Relaxed crystal structures

FeCo3Ga4 (Im-3m), relaxed in OFR2:
{"group": "Im-3m", "cell": {"a": 5.678}, "sites": [["Fe", "2a", 0, 0, 0], ["Co", "6b", 0, 0.5, 0.5], ["Ga", "8c", 0.25, 0.25, 0.25]]}

FeCo3Ga4 (Im-3m), relaxed in r2SCAN:
{"group": "Im-3m", "cell": {"a": 5.758}, "sites": [["Fe", "2a", 0, 0, 0], ["Co", "6b", 0, 0.5, 0.5], ["Ga", "8c", 0.25, 0.25, 0.25]]}
